Relaxed structures from a DFT study of an S vacancy near the interface of amorphous HfO2 on monolayer WS2

They can include metastable forms and reference structures, such as a clean host or a free molecule. Learned potentials proposed many of the starting structures, and made any amorphous part.

A periodic cell (H8Hf46O96S31W16, charge +2), relaxed in r2SCAN+rVV10:
197
Lattice="12.6808 0 0 0 10.9819 0 0 0 19.6542" pbc="T T T"
S 4.519 1.317 1.438
S 1.384 1.293 1.53
S 7.678 1.299 1.498
S 6.077 4.064 1.505
S 9.292 4.052 1.53
S 12.483 4.054 1.547
S 7.684 6.814 1.536
S 10.886 6.799 1.531
S 2.952 9.58 1.538
S 6.117 9.573 1.539
S 12.486 9.553 1.544
S 10.883 1.312 1.563
S 2.967 4.061 1.551
S 1.388 6.805 1.572
S 4.514 6.819 1.582
S 9.297 9.565 1.561
W 6.05 0.442 3.041
W 4.532 3.071 3.049
W 3.013 0.446 3.065
W 9.264 0.411 3.094
W 12.475 0.394 3.116
W 1.393 3.12 3.111
W 7.666 3.138 3.053
W 10.881 3.154 3.102
W 2.964 5.88 3.143
W 6.108 5.887 3.103
W 9.275 5.892 3.078
W 12.467 5.885 3.108
W 1.385 8.64 3.121
W 7.684 8.647 3.102
W 10.897 8.633 3.09
W 4.531 8.668 3.113
S 1.44 1.304 4.646
S 7.613 1.332 4.623
S 6.085 3.997 4.623
S 9.258 4.057 4.633
S 7.694 6.808 4.65
S 10.858 6.792 4.635
S 9.291 9.542 4.62
S 10.852 1.32 4.651
S 3.005 3.975 4.663
S 12.474 4.054 4.661
S 1.375 6.797 4.681
S 4.553 6.819 4.679
S 12.473 9.543 4.651
S 2.992 9.624 4.656
S 6.087 9.635 4.651
H 9.066 10.101 6.741
O 2.44 2.038 7.182
H 9.042 3.433 7.189
H 11.106 7.444 7.186
O 11.84 10.655 7.238
O 12.041 2.583 7.291
H 6.281 5.452 7.446
O 12.05 7.528 7.375
O 9.106 10.838 7.36
O 6.701 6.328 7.531
Hf 10.7 1.215 7.608
O 1.568 4.787 7.588
O 3.609 6.656 7.593
O 5.303 3.91 7.769
O 4.279 9.816 7.814
O 8.946 2.813 7.932
O 1.873 9.801 7.943
Hf 3.069 0.541 8.32
O 5.138 1.118 8.251
Hf 1.011 2.877 8.334
Hf 3.573 4.764 8.27
O 10.984 5 8.34
Hf 12.62 9.305 8.418
O 7.54 8.998 8.48
Hf 0.078 5.84 8.576
Hf 3.228 8.242 8.637
Hf 6.556 2.613 8.671
Hf 5.95 10.23 8.856
O 1.263 7.541 9.041
O 7.472 0.706 9.259
O 0.998 1.135 9.287
Hf 7.178 7.063 9.265
O 9.089 6.452 9.431
O 10.668 8.86 9.409
Hf 9.065 10.076 9.437
O 10.474 0.713 9.486
O 2.948 3.21 9.545
O 7.447 4.425 9.555
Hf 9.578 4.42 9.63
O 5.267 8.103 9.571
O 0.569 4.279 9.894
O 3.674 5.575 10.142
O 3.131 0.198 10.317
O 0.414 9.722 10.36
O 5.912 2.57 10.529
O 12.163 6.565 10.451
O 11.101 3.207 10.583
O 3.027 8.302 10.767
O 5.759 10.597 10.785
O 8.412 8.56 10.862
O 8.531 2.684 11.026
Hf 10.186 7.37 10.96
O 6.475 6.25 11.094
Hf 1.13 0.546 11.194
Hf 0.856 7.955 11.187
Hf 4.589 6.986 11.314
O 8.848 10.955 11.335
Hf 7.07 1.095 11.444
Hf 10.284 1.596 11.357
Hf 2.912 4.008 11.435
O 10.23 5.355 11.393
Hf 6.82 4.194 11.565
Hf 12.177 4.692 11.648
Hf 4.009 10.211 11.865
O 1.499 5.453 11.96
O 1.762 2.331 12.084
O 11.613 8.289 12.141
O 12.02 0.783 12.232
O 4.853 4.304 12.273
O 5.214 8.624 12.489
O 2.043 10.269 12.495
Hf 8.242 9.325 12.781
O 8.169 4.714 13.05
O 9.261 7.42 13.005
O 1.487 7.91 13.044
O 4.515 0.66 13.055
O 6.829 2.472 13.053
O 3.741 6.584 13.165
O 7.109 10.905 13.196
O 9.785 1.724 13.331
O 12.283 3.598 13.378
O 12.174 6.171 13.645
O 9.935 9.858 13.555
O 2.77 4.046 13.676
Hf 1.779 6.097 13.995
Hf 1.316 2.621 14.149
Hf 11.049 7.965 14.077
Hf 11.162 0.387 14.173
O 6.007 5.988 14.216
Hf 8.518 3.056 14.299
Hf 5.02 7.789 14.346
Hf 4.626 4.5 14.447
Hf 8.041 6.319 14.409
O 7.176 8.353 14.414
Hf 1.597 9.481 14.392
Hf 5.875 0.927 14.458
O 12.238 9.609 14.586
O 1.703 0.576 14.683
O 3.556 9.144 14.848
O 4.781 2.547 15.154
Hf 11.552 4.81 15.175
O 9.98 6.201 15.15
O 0.928 4.591 15.328
O 12.434 1.795 15.379
O 1.39 7.56 15.389
O 10.17 3.304 15.488
O 7.805 4.565 15.541
O 3.419 5.829 15.496
O 7.508 1.824 15.55
O 5.706 10.339 15.693
O 10.166 0.58 15.856
O 9.899 8.754 15.917
O 2.264 2.632 16.127
O 11.975 6.617 16.382
O 5.237 7.832 16.384
O 7.842 6.97 16.505
O 5.284 4.54 16.641
Hf 7.08 8.939 16.595
Hf 1.277 0.758 16.734
O 1.642 9.707 16.66
Hf 3.889 9.546 16.861
Hf 11.215 2.136 17.063
Hf 4.229 2.502 17.117
Hf 10.156 7.14 17.119
O 11.819 4.142 17.178
Hf 0.823 7.767 17.247
O 8.071 10.564 17.224
O 3.339 0.57 17.328
Hf 1.222 4.027 17.299
Hf 7.184 5.114 17.349
O 12.064 0.162 17.449
Hf 10.252 10.213 17.389
Hf 7.745 1.603 17.512
Hf 3.8 6.025 17.457
O 3.067 7.952 17.838
O 1.613 5.964 17.873
O 5.803 1.609 17.952
O 0.543 2.262 18.042
O 11.6 8.483 17.974
O 3.243 4.037 18.089
O 9.741 1.33 18.246
O 7.811 3.485 18.192
O 5.648 9.48 18.171
O 9.167 5.705 18.284
O 8.953 8.534 18.3
H 5.846 10.375 18.492
H 9.546 4.873 18.592
O 5.665 6.176 18.56
H 5.819 7.075 18.879
H 8.838 8.283 19.22

A periodic cell (H8Hf46O96S31W16, charge -4), relaxed in r2SCAN+rVV10:
197
Lattice="12.6808 0 0 0 10.9819 0 0 0 19.6542" pbc="T T T"
S 7.606 1.41 1.206
S 4.401 1.423 1.361
S 1.236 1.43 1.465
S 2.878 4.155 1.513
S 6.022 4.155 1.496
S 9.219 4.19 1.486
S 12.363 4.171 1.504
S 1.278 6.91 1.493
S 4.407 6.942 1.49
S 10.795 6.908 1.453
S 7.608 6.955 1.46
S 2.839 9.691 1.451
S 6.009 9.743 1.484
S 12.398 9.674 1.489
S 9.246 9.758 1.518
S 10.796 1.423 1.56
W 6.085 0.739 2.912
W 2.846 0.595 2.965
W 9.011 0.703 3.031
W 4.429 3.108 3.033
W 7.651 3.094 2.993
W 6.019 6.049 3.025
W 9.187 6.058 3.037
W 10.847 8.713 3.032
W 1.294 8.753 3.04
W 4.405 8.794 3.021
W 7.601 8.797 3.003
W 12.418 0.483 3.081
W 1.272 3.246 3.064
W 10.785 3.281 3.088
W 2.868 5.993 3.06
W 12.366 6.01 3.06
S 6.043 4.114 4.537
S 9.2 9.733 4.503
S 5.994 9.83 4.504
S 1.336 1.437 4.623
S 2.92 4.095 4.623
S 9.138 4.198 4.605
S 12.377 4.189 4.636
S 1.3 6.914 4.622
S 10.766 6.919 4.625
S 4.452 6.955 4.596
S 7.59 6.985 4.579
S 12.407 9.631 4.604
S 2.886 9.77 4.577
S 10.742 1.406 4.654
S 7.452 1.477 4.758
H 8.972 10.123 6.602
H 11.489 7.422 6.722
H 8.931 3.372 7.115
O 2.521 2.049 7.299
H 6.306 5.442 7.317
O 11.949 10.692 7.342
Hf 10.704 1.188 7.427
O 12.197 7.504 7.386
O 9.187 10.684 7.369
O 12.03 2.587 7.461
O 6.685 6.29 7.591
O 1.591 4.742 7.658
O 3.655 6.589 7.673
O 5.333 3.846 7.827
O 8.907 2.843 7.936
O 4.315 9.758 7.863
O 1.92 9.744 8.025
Hf 3.109 0.496 8.337
O 5.169 1.069 8.299
Hf 3.599 4.694 8.265
Hf 1.047 2.836 8.38
O 11.027 4.978 8.388
Hf 12.661 9.273 8.424
O 7.56 8.936 8.517
Hf 6.606 2.569 8.645
Hf 0.112 5.814 8.57
Hf 3.268 8.186 8.672
Hf 5.989 10.184 8.86
O 1.32 7.469 9.121
O 7.502 0.646 9.256
O 1.074 1.092 9.338
Hf 7.201 7.001 9.284
O 10.407 0.747 9.394
O 9.119 6.412 9.441
Hf 9.111 10.043 9.386
O 10.723 8.835 9.451
O 3.005 3.191 9.627
O 7.468 4.409 9.594
Hf 9.602 4.375 9.609
O 5.302 8.049 9.615
O 0.628 4.245 9.962
O 3.699 5.553 10.169
O 3.194 0.166 10.352
O 0.468 9.673 10.396
O 5.973 2.514 10.535
O 12.176 6.527 10.458
O 11.125 3.185 10.599
O 3.072 8.275 10.811
O 5.812 10.539 10.805
O 8.447 8.512 10.879
O 8.561 2.633 11.01
Hf 10.211 7.338 10.962
O 6.515 6.207 11.142
Hf 1.189 0.5 11.22
Hf 0.887 7.896 11.21
Hf 10.31 1.542 11.291
Hf 4.63 6.939 11.334
O 8.878 10.904 11.323
Hf 7.113 1.046 11.447
Hf 2.916 4.016 11.449
O 10.245 5.322 11.405
Hf 6.852 4.137 11.581
Hf 12.187 4.669 11.649
Hf 4.059 10.165 11.886
O 1.502 5.481 11.989
O 1.8 2.294 12.118
O 12.046 0.75 12.189
O 11.644 8.237 12.155
O 4.876 4.251 12.283
O 5.264 8.584 12.512
O 2.104 10.241 12.532
Hf 8.26 9.273 12.785
O 9.291 7.374 13.019
O 4.586 0.588 13.093
O 6.872 2.413 13.068
O 8.205 4.648 13.064
O 1.524 7.896 13.073
O 3.763 6.55 13.171
O 7.163 10.867 13.226
O 9.81 1.691 13.292
O 12.322 3.591 13.384
O 9.96 9.817 13.532
O 2.777 4.044 13.693
O 12.202 6.161 13.695
Hf 1.795 6.084 14.03
Hf 11.182 0.367 14.14
Hf 11.06 7.939 14.101
Hf 1.335 2.603 14.162
O 6.037 5.946 14.19
Hf 8.532 2.979 14.35
Hf 8.072 6.267 14.418
Hf 5.05 7.745 14.371
O 7.205 8.294 14.421
Hf 1.625 9.454 14.424
Hf 5.939 0.876 14.519
Hf 4.644 4.478 14.463
O 12.265 9.594 14.552
O 1.728 0.551 14.682
O 3.576 9.091 14.877
O 4.789 2.501 15.121
Hf 11.573 4.784 15.208
O 10.011 6.162 15.169
O 12.448 1.768 15.346
O 0.952 4.578 15.354
O 1.358 7.541 15.418
O 10.207 3.265 15.467
O 7.82 4.523 15.529
O 3.445 5.838 15.496
O 7.536 1.77 15.625
O 5.72 10.264 15.715
O 10.206 0.53 15.808
O 9.956 8.687 15.889
O 2.263 2.613 16.116
O 5.257 7.756 16.377
O 11.996 6.545 16.466
O 7.88 6.909 16.497
O 5.305 4.512 16.57
Hf 1.297 0.732 16.732
Hf 7.105 8.858 16.678
O 1.657 9.681 16.666
Hf 3.934 9.527 16.897
Hf 11.228 2.086 17.057
Hf 4.233 2.496 17.099
O 8.11 10.518 17.103
O 11.835 4.087 17.173
Hf 10.182 7.113 17.166
O 3.355 0.543 17.278
Hf 1.237 4.002 17.328
Hf 0.841 7.743 17.299
O 12.094 0.122 17.389
Hf 7.237 5.049 17.37
Hf 10.271 10.188 17.378
Hf 3.836 6.015 17.48
Hf 7.721 1.494 17.683
O 3.071 7.927 17.802
O 5.767 1.63 17.902
O 1.644 5.942 17.858
O 11.605 8.483 17.946
O 0.551 2.218 18.003
O 3.26 4.033 18.035
O 7.92 3.404 18.082
O 9.784 1.219 18.192
O 5.678 9.345 18.164
O 9.169 5.66 18.252
O 8.938 8.525 18.263
O 5.7 6.03 18.512
H 9.5 5.014 18.897
H 5.836 9.74 19.045
H 8.852 8.507 19.23
H 5.812 6.459 19.373

A periodic cell (H8Hf46O96S31W16), relaxed in HSE06+D3(BJ):
197
Lattice="12.6808 0 0 0 10.9819 0 0 0 19.6542" pbc="T T T"
S 4.407 1.372 1.434
S 1.26 1.346 1.515
S 7.569 1.348 1.506
S 2.85 4.109 1.522
S 5.973 4.111 1.499
S 9.185 4.104 1.536
S 12.356 4.106 1.534
S 1.263 6.862 1.53
S 4.404 6.875 1.545
S 7.577 6.868 1.527
S 10.767 6.852 1.525
S 2.833 9.639 1.503
S 6.007 9.637 1.525
S 12.359 9.616 1.524
S 10.768 1.366 1.568
S 9.174 9.623 1.561
W 2.892 0.492 3.03
W 5.932 0.498 3.028
W 4.419 3.13 3.022
W 7.56 3.188 3.048
W 12.367 0.443 3.098
W 9.151 0.463 3.094
W 1.277 3.179 3.076
W 10.77 3.204 3.099
W 2.845 5.937 3.087
W 5.991 5.94 3.072
W 9.162 5.946 3.071
W 12.362 5.943 3.078
W 1.266 8.7 3.072
W 4.418 8.726 3.068
W 7.568 8.697 3.082
W 10.78 8.684 3.07
S 1.324 1.36 4.613
S 7.494 1.383 4.612
S 10.749 1.366 4.643
S 2.885 4.049 4.615
S 5.966 4.057 4.594
S 9.145 4.112 4.618
S 12.375 4.118 4.629
S 10.755 6.849 4.611
S 1.272 6.862 4.632
S 4.425 6.879 4.624
S 7.572 6.859 4.623
S 9.172 9.583 4.601
S 12.368 9.585 4.619
S 2.87 9.671 4.609
S 5.962 9.678 4.618
H 9.027 10.124 6.698
H 11.262 7.44 6.982
O 2.486 2.039 7.235
H 9.01 3.415 7.157
O 12.058 2.582 7.348
O 11.889 10.671 7.281
O 12.135 7.527 7.372
O 9.147 10.796 7.372
H 6.299 5.442 7.471
Hf 10.721 1.208 7.564
O 1.602 4.777 7.631
O 6.727 6.305 7.579
O 3.636 6.632 7.665
O 5.33 3.902 7.82
O 4.305 9.808 7.841
O 8.946 2.826 7.921
O 1.903 9.788 7.97
Hf 3.092 0.531 8.33
O 5.17 1.107 8.27
Hf 1.046 2.869 8.345
Hf 3.598 4.745 8.311
O 11.005 5.019 8.352
Hf 12.649 9.298 8.419
O 7.56 8.994 8.504
Hf 0.104 5.834 8.581
Hf 3.248 8.24 8.649
Hf 6.586 2.607 8.681
Hf 5.974 10.229 8.865
O 1.288 7.533 9.074
O 7.495 0.689 9.272
O 1.057 1.133 9.315
Hf 7.204 7.064 9.281
O 10.704 8.85 9.424
Hf 9.101 10.067 9.425
O 10.462 0.729 9.46
O 9.105 6.439 9.454
O 2.966 3.222 9.604
O 7.491 4.39 9.587
Hf 9.616 4.416 9.623
O 5.298 8.096 9.591
O 0.56 4.268 9.896
O 3.721 5.547 10.198
O 3.171 0.185 10.336
O 0.446 9.72 10.37
O 5.956 2.55 10.547
O 12.204 6.556 10.467
O 11.108 3.202 10.603
O 3.06 8.294 10.77
O 5.792 10.576 10.797
O 8.455 8.546 10.873
Hf 10.223 7.358 10.956
O 8.556 2.651 11.052
O 6.495 6.226 11.099
Hf 1.179 0.536 11.205
Hf 0.884 7.958 11.193
Hf 10.31 1.577 11.344
Hf 4.623 6.988 11.313
O 8.88 10.933 11.334
Hf 7.107 1.074 11.449
O 10.269 5.352 11.392
Hf 2.974 3.993 11.482
Hf 6.861 4.166 11.582
Hf 12.209 4.679 11.647
Hf 4.046 10.205 11.879
O 1.53 5.409 11.985
O 1.814 2.307 12.117
O 11.648 8.27 12.143
O 12.053 0.778 12.215
O 4.91 4.246 12.319
O 5.227 8.609 12.509
O 2.082 10.246 12.502
Hf 8.284 9.309 12.784
O 9.296 7.409 13.013
O 1.538 7.885 13.044
O 4.566 0.648 13.061
O 6.88 2.441 13.068
O 8.208 4.694 13.064
O 3.785 6.545 13.159
O 7.147 10.88 13.197
O 9.828 1.709 13.324
O 12.33 3.595 13.384
O 9.975 9.842 13.546
O 2.812 4.032 13.706
O 12.216 6.166 13.677
Hf 1.811 6.078 14.002
Hf 11.078 7.958 14.074
Hf 11.204 0.375 14.155
Hf 1.35 2.608 14.159
O 6.051 5.972 14.223
Hf 8.565 3.037 14.306
Hf 8.085 6.305 14.426
Hf 5.046 7.756 14.352
O 7.208 8.329 14.413
Hf 1.63 9.456 14.397
Hf 5.925 0.914 14.461
Hf 4.667 4.488 14.467
O 12.278 9.601 14.551
O 1.732 0.548 14.686
O 3.583 9.108 14.854
O 4.821 2.523 15.162
Hf 11.596 4.798 15.194
O 10.031 6.2 15.159
O 0.971 4.568 15.339
O 12.47 1.773 15.364
O 1.379 7.543 15.389
O 10.217 3.292 15.476
O 7.85 4.556 15.541
O 3.465 5.845 15.493
O 7.554 1.808 15.557
O 5.734 10.316 15.678
O 10.216 0.553 15.832
O 9.992 8.722 15.903
O 2.295 2.601 16.125
O 5.264 7.821 16.383
O 12.021 6.532 16.462
O 7.879 6.967 16.51
O 5.319 4.531 16.621
Hf 7.085 8.923 16.598
Hf 1.315 0.732 16.73
O 1.677 9.68 16.656
Hf 3.915 9.517 16.863
Hf 11.256 2.099 17.053
Hf 4.264 2.464 17.119
Hf 10.216 7.13 17.141
O 11.864 4.085 17.176
O 8.11 10.528 17.188
O 3.369 0.543 17.318
Hf 1.26 3.991 17.307
Hf 0.867 7.73 17.264
O 12.102 0.143 17.432
Hf 7.232 5.092 17.355
Hf 10.298 10.195 17.37
Hf 7.78 1.569 17.522
Hf 3.834 5.995 17.466
O 3.09 7.922 17.822
O 5.834 1.575 17.935
O 1.673 5.925 17.872
O 0.587 2.223 18.028
O 11.668 8.469 17.954
O 3.284 4.003 18.064
O 9.773 1.293 18.208
O 7.842 3.451 18.162
O 5.669 9.48 18.153
O 9.2 5.673 18.251
O 9.051 8.537 18.304
O 5.695 6.101 18.546
H 5.848 10.365 18.495
H 9.571 4.884 18.652
H 5.86 6.877 19.084
H 8.968 8.418 19.25

A periodic cell (H8Hf46O96S31W16, charge -1, net moment 1 μB), relaxed in HSE06+D3(BJ):
197
Lattice="12.6808 0 0 0 10.9819 0 0 0 19.6542" pbc="T T T"
S 4.39 1.347 1.425
S 1.207 1.354 1.492
S 7.589 1.358 1.471
S 2.835 4.089 1.528
S 5.945 4.09 1.509
S 9.17 4.107 1.53
S 12.33 4.108 1.525
S 10.746 6.848 1.521
S 1.245 6.85 1.524
S 4.383 6.866 1.548
S 7.555 6.853 1.523
S 2.817 9.614 1.495
S 5.981 9.607 1.516
S 12.338 9.61 1.517
S 10.75 1.368 1.561
S 9.154 9.614 1.552
W 2.818 0.516 2.999
W 5.978 0.516 2.988
W 4.392 3.082 3.038
W 7.555 3.179 3.04
W 12.342 0.444 3.089
W 9.137 0.464 3.082
W 1.24 3.176 3.068
W 10.749 3.206 3.094
W 2.825 5.923 3.083
W 5.97 5.926 3.071
W 9.143 5.942 3.068
W 12.341 5.941 3.073
W 1.246 8.691 3.059
W 4.396 8.719 3.068
W 7.548 8.687 3.068
W 10.759 8.682 3.061
S 1.287 1.365 4.615
S 7.493 1.385 4.612
S 10.728 1.363 4.639
S 2.858 4.03 4.615
S 5.948 4.033 4.592
S 9.127 4.11 4.614
S 12.35 4.12 4.625
S 1.254 6.856 4.624
S 4.404 6.869 4.618
S 7.549 6.854 4.617
S 10.735 6.85 4.606
S 9.147 9.579 4.588
S 12.35 9.58 4.606
S 2.837 9.687 4.59
S 5.956 9.694 4.596
H 9.006 10.125 6.674
H 11.335 7.448 6.884
H 8.984 3.408 7.139
O 2.498 2.053 7.254
O 11.906 10.681 7.291
O 12.049 2.588 7.373
O 12.161 7.53 7.37
O 9.158 10.771 7.369
Hf 10.718 1.206 7.53
H 6.297 5.443 7.452
O 1.602 4.776 7.64
O 6.723 6.302 7.588
O 3.642 6.626 7.679
O 5.335 3.899 7.831
O 4.31 9.806 7.847
O 8.93 2.834 7.917
O 1.91 9.789 7.983
Hf 3.099 0.532 8.328
O 5.177 1.106 8.274
Hf 1.045 2.869 8.349
Hf 3.599 4.738 8.307
O 11.011 5.02 8.357
Hf 12.657 9.3 8.415
O 7.564 8.987 8.509
Hf 0.107 5.838 8.577
Hf 6.596 2.607 8.672
Hf 3.254 8.238 8.65
Hf 5.982 10.228 8.859
O 1.295 7.53 9.084
O 7.502 0.684 9.267
O 1.065 1.133 9.32
Hf 7.208 7.058 9.282
O 10.451 0.739 9.439
O 10.714 8.851 9.429
Hf 9.109 10.064 9.414
O 9.11 6.438 9.454
O 2.971 3.224 9.616
O 7.494 4.395 9.591
Hf 9.619 4.414 9.617
O 5.303 8.092 9.594
O 0.566 4.27 9.902
O 3.727 5.547 10.2
O 3.18 0.188 10.337
O 0.454 9.72 10.373
O 5.966 2.547 10.543
O 12.207 6.556 10.467
O 11.113 3.204 10.603
O 3.068 8.297 10.772
O 5.8 10.573 10.793
O 8.463 8.544 10.874
O 8.563 2.648 11.043
Hf 10.228 7.358 10.954
O 6.501 6.226 11.106
Hf 1.19 0.536 11.205
Hf 0.889 7.957 11.193
Hf 10.316 1.573 11.328
Hf 4.629 6.988 11.312
O 8.887 10.93 11.328
Hf 7.116 1.071 11.443
O 10.273 5.351 11.391
Hf 2.98 3.998 11.483
Hf 6.866 4.163 11.581
Hf 12.213 4.681 11.645
Hf 4.055 10.204 11.876
O 1.533 5.414 11.988
O 1.822 2.306 12.121
O 11.655 8.268 12.143
O 12.058 0.779 12.204
O 4.916 4.241 12.32
O 5.235 8.61 12.509
O 2.093 10.246 12.503
Hf 8.29 9.306 12.782
O 9.304 7.407 13.013
O 1.545 7.887 13.045
O 4.576 0.645 13.061
O 6.89 2.438 13.064
O 8.216 4.691 13.06
O 3.791 6.546 13.157
O 7.156 10.88 13.194
O 9.835 1.71 13.312
O 12.338 3.599 13.383
O 9.981 9.842 13.539
O 2.817 4.036 13.708
O 12.222 6.17 13.681
Hf 1.817 6.082 14.004
Hf 11.21 0.378 14.146
Hf 11.083 7.959 14.075
Hf 1.356 2.611 14.159
O 6.058 5.972 14.215
Hf 8.571 3.034 14.304
Hf 8.091 6.302 14.424
Hf 5.055 7.757 14.353
O 7.216 8.326 14.41
Hf 1.636 9.457 14.398
Hf 5.935 0.911 14.464
Hf 4.673 4.492 14.471
O 12.284 9.605 14.542
O 1.738 0.55 14.682
O 3.588 9.104 14.855
O 4.825 2.521 15.156
Hf 11.602 4.8 15.195
O 10.038 6.198 15.158
O 0.977 4.572 15.34
O 12.475 1.774 15.354
O 1.375 7.546 15.389
O 10.225 3.292 15.467
O 7.854 4.553 15.534
O 3.471 5.853 15.492
O 7.562 1.806 15.556
O 5.74 10.309 15.67
O 10.223 0.552 15.82
O 10 8.718 15.893
O 2.297 2.602 16.12
O 5.272 7.818 16.38
O 12.025 6.53 16.47
O 7.888 6.96 16.502
O 5.325 4.534 16.605
Hf 7.094 8.915 16.609
Hf 1.321 0.733 16.726
O 1.681 9.682 16.653
Hf 3.925 9.518 16.863
Hf 11.262 2.097 17.048
Hf 4.268 2.466 17.116
Hf 10.22 7.132 17.143
O 11.869 4.083 17.17
O 8.116 10.531 17.165
O 3.375 0.544 17.305
Hf 1.265 3.993 17.309
Hf 0.871 7.732 17.268
O 12.109 0.141 17.416
Hf 7.242 5.088 17.355
Hf 10.302 10.197 17.364
Hf 7.783 1.564 17.528
Hf 3.841 5.998 17.47
O 3.091 7.922 17.808
O 5.837 1.582 17.918
O 1.678 5.928 17.865
O 11.664 8.475 17.945
O 0.588 2.221 18.015
O 3.288 4.008 18.049
O 7.862 3.447 18.143
O 5.676 9.47 18.144
O 9.782 1.281 18.193
O 9.201 5.674 18.244
O 9.037 8.541 18.284
O 5.701 6.074 18.535
H 5.853 10.326 18.55
H 9.563 4.915 18.706
H 5.855 6.734 19.214
H 8.942 8.464 19.235

A periodic cell (H8Hf46O96S31W16, charge -2), relaxed in HSE06+D3(BJ):
197
Lattice="12.6808 0 0 0 10.9819 0 0 0 19.6542" pbc="T T T"
S 4.451 1.431 1.401
S 7.675 1.442 1.432
S 1.265 1.445 1.494
S 5.976 4.144 1.52
S 2.867 4.193 1.515
S 9.218 4.186 1.518
S 12.363 4.208 1.507
S 7.607 6.916 1.502
S 10.798 6.934 1.509
S 1.3 6.951 1.517
S 4.434 6.953 1.54
S 2.877 9.741 1.507
S 6.049 9.675 1.488
S 9.225 9.693 1.521
S 12.404 9.705 1.512
S 10.817 1.458 1.551
W 6.066 0.582 2.923
W 2.881 0.687 3.02
W 4.328 3.135 3.045
W 7.618 3.231 3.021
W 4.466 8.812 3.049
W 7.612 8.758 3.036
W 10.819 8.77 3.044
W 9.198 0.545 3.054
W 12.398 0.537 3.087
W 1.262 3.287 3.055
W 10.794 3.297 3.085
W 2.871 6.013 3.076
W 6.019 6 3.054
W 9.193 6.022 3.056
W 12.39 6.033 3.063
W 1.306 8.79 3.052
S 7.539 1.442 4.589
S 10.77 1.446 4.633
S 1.328 1.489 4.626
S 2.865 4.125 4.634
S 5.966 4.088 4.56
S 9.164 4.187 4.603
S 12.382 4.219 4.621
S 7.597 6.934 4.6
S 10.783 6.941 4.591
S 1.306 6.953 4.617
S 4.463 6.96 4.6
S 9.201 9.66 4.558
S 12.409 9.668 4.596
S 2.908 9.804 4.573
S 6.03 9.788 4.561
H 8.985 10.123 6.657
H 11.402 7.437 6.796
H 8.95 3.39 7.135
O 2.501 2.053 7.288
O 11.896 10.675 7.311
O 12.028 2.581 7.411
H 6.288 5.431 7.417
O 12.169 7.516 7.374
O 9.146 10.743 7.376
Hf 10.698 1.196 7.51
O 6.713 6.282 7.594
O 1.582 4.759 7.661
O 3.633 6.599 7.692
O 5.322 3.872 7.847
O 8.906 2.826 7.922
O 4.296 9.783 7.862
O 1.898 9.768 7.997
Hf 3.088 0.512 8.336
O 5.164 1.082 8.287
Hf 3.583 4.71 8.306
Hf 1.031 2.852 8.37
O 10.996 5.006 8.37
Hf 12.644 9.284 8.418
O 7.551 8.963 8.52
Hf 0.091 5.822 8.582
Hf 6.585 2.585 8.675
Hf 3.24 8.214 8.655
Hf 5.971 10.205 8.863
O 1.284 7.507 9.101
O 7.488 0.66 9.275
O 1.055 1.11 9.332
Hf 7.193 7.032 9.285
O 10.421 0.734 9.431
O 10.704 8.835 9.44
Hf 9.098 10.047 9.412
O 9.096 6.418 9.463
O 2.957 3.208 9.636
O 7.48 4.376 9.603
Hf 9.605 4.394 9.622
O 5.291 8.066 9.6
O 0.549 4.252 9.918
O 3.712 5.527 10.206
O 3.17 0.171 10.348
O 0.441 9.699 10.381
O 12.191 6.538 10.475
O 5.957 2.522 10.551
O 11.095 3.187 10.616
O 3.057 8.28 10.779
O 5.788 10.548 10.801
O 8.45 8.523 10.884
Hf 10.213 7.341 10.961
O 8.547 2.623 11.051
O 6.488 6.202 11.115
Hf 1.179 0.515 11.215
Hf 0.875 7.938 11.201
Hf 10.3 1.549 11.328
Hf 4.617 6.965 11.315
O 8.873 10.908 11.334
O 10.256 5.334 11.399
Hf 7.102 1.047 11.451
Hf 2.964 3.985 11.493
Hf 6.853 4.138 11.589
Hf 12.194 4.665 11.654
Hf 4.043 10.18 11.883
O 1.515 5.399 11.998
O 1.808 2.286 12.132
O 12.043 0.757 12.206
O 11.641 8.247 12.152
O 4.901 4.212 12.326
O 5.221 8.586 12.515
O 2.081 10.224 12.512
Hf 8.274 9.28 12.79
O 9.29 7.383 13.021
O 4.567 0.612 13.076
O 6.875 2.411 13.075
O 8.205 4.661 13.066
O 1.532 7.868 13.054
O 3.772 6.522 13.154
O 7.143 10.855 13.206
O 9.819 1.685 13.316
O 12.323 3.58 13.39
O 9.966 9.818 13.545
O 2.8 4.017 13.718
O 12.206 6.15 13.688
Hf 1.802 6.062 14.014
Hf 11.066 7.937 14.086
Hf 11.194 0.356 14.152
Hf 1.338 2.591 14.168
O 6.043 5.944 14.207
Hf 8.553 3.003 14.319
Hf 8.075 6.274 14.428
Hf 5.036 7.726 14.358
O 7.199 8.296 14.414
Hf 1.624 9.435 14.409
Hf 5.924 0.882 14.484
Hf 4.659 4.465 14.478
O 12.27 9.583 14.547
O 1.72 0.528 14.687
O 3.576 9.084 14.864
O 4.805 2.492 15.158
Hf 11.586 4.777 15.204
O 10.022 6.171 15.164
O 0.962 4.554 15.349
O 12.455 1.752 15.357
O 1.357 7.526 15.398
O 10.21 3.267 15.47
O 7.832 4.526 15.535
O 3.462 5.84 15.49
O 7.548 1.775 15.575
O 5.724 10.285 15.699
O 10.209 0.524 15.823
O 9.98 8.69 15.898
O 2.273 2.581 16.125
O 5.257 7.785 16.373
O 12.008 6.511 16.475
O 7.873 6.923 16.501
O 5.309 4.511 16.596
Hf 7.086 8.874 16.631
Hf 1.304 0.711 16.733
O 1.667 9.661 16.658
Hf 3.92 9.499 16.876
Hf 11.243 2.072 17.055
Hf 4.248 2.449 17.122
O 11.85 4.061 17.172
Hf 10.202 7.108 17.152
O 8.102 10.501 17.158
O 3.361 0.522 17.304
Hf 1.245 3.973 17.32
Hf 0.855 7.714 17.28
O 12.095 0.115 17.411
Hf 7.231 5.056 17.366
Hf 10.283 10.175 17.378
Hf 3.828 5.981 17.475
Hf 7.758 1.526 17.559
O 3.072 7.901 17.802
O 5.816 1.59 17.918
O 1.659 5.91 17.863
O 11.64 8.456 17.948
O 0.564 2.198 18.014
O 3.267 3.994 18.042
O 7.882 3.416 18.122
O 9.773 1.235 18.196
O 9.18 5.657 18.25
O 5.668 9.36 18.157
O 9.001 8.513 18.28
O 5.686 6.035 18.527
H 9.528 4.934 18.778
H 5.859 10.066 18.781
H 8.895 8.422 19.23
H 5.812 6.596 19.298
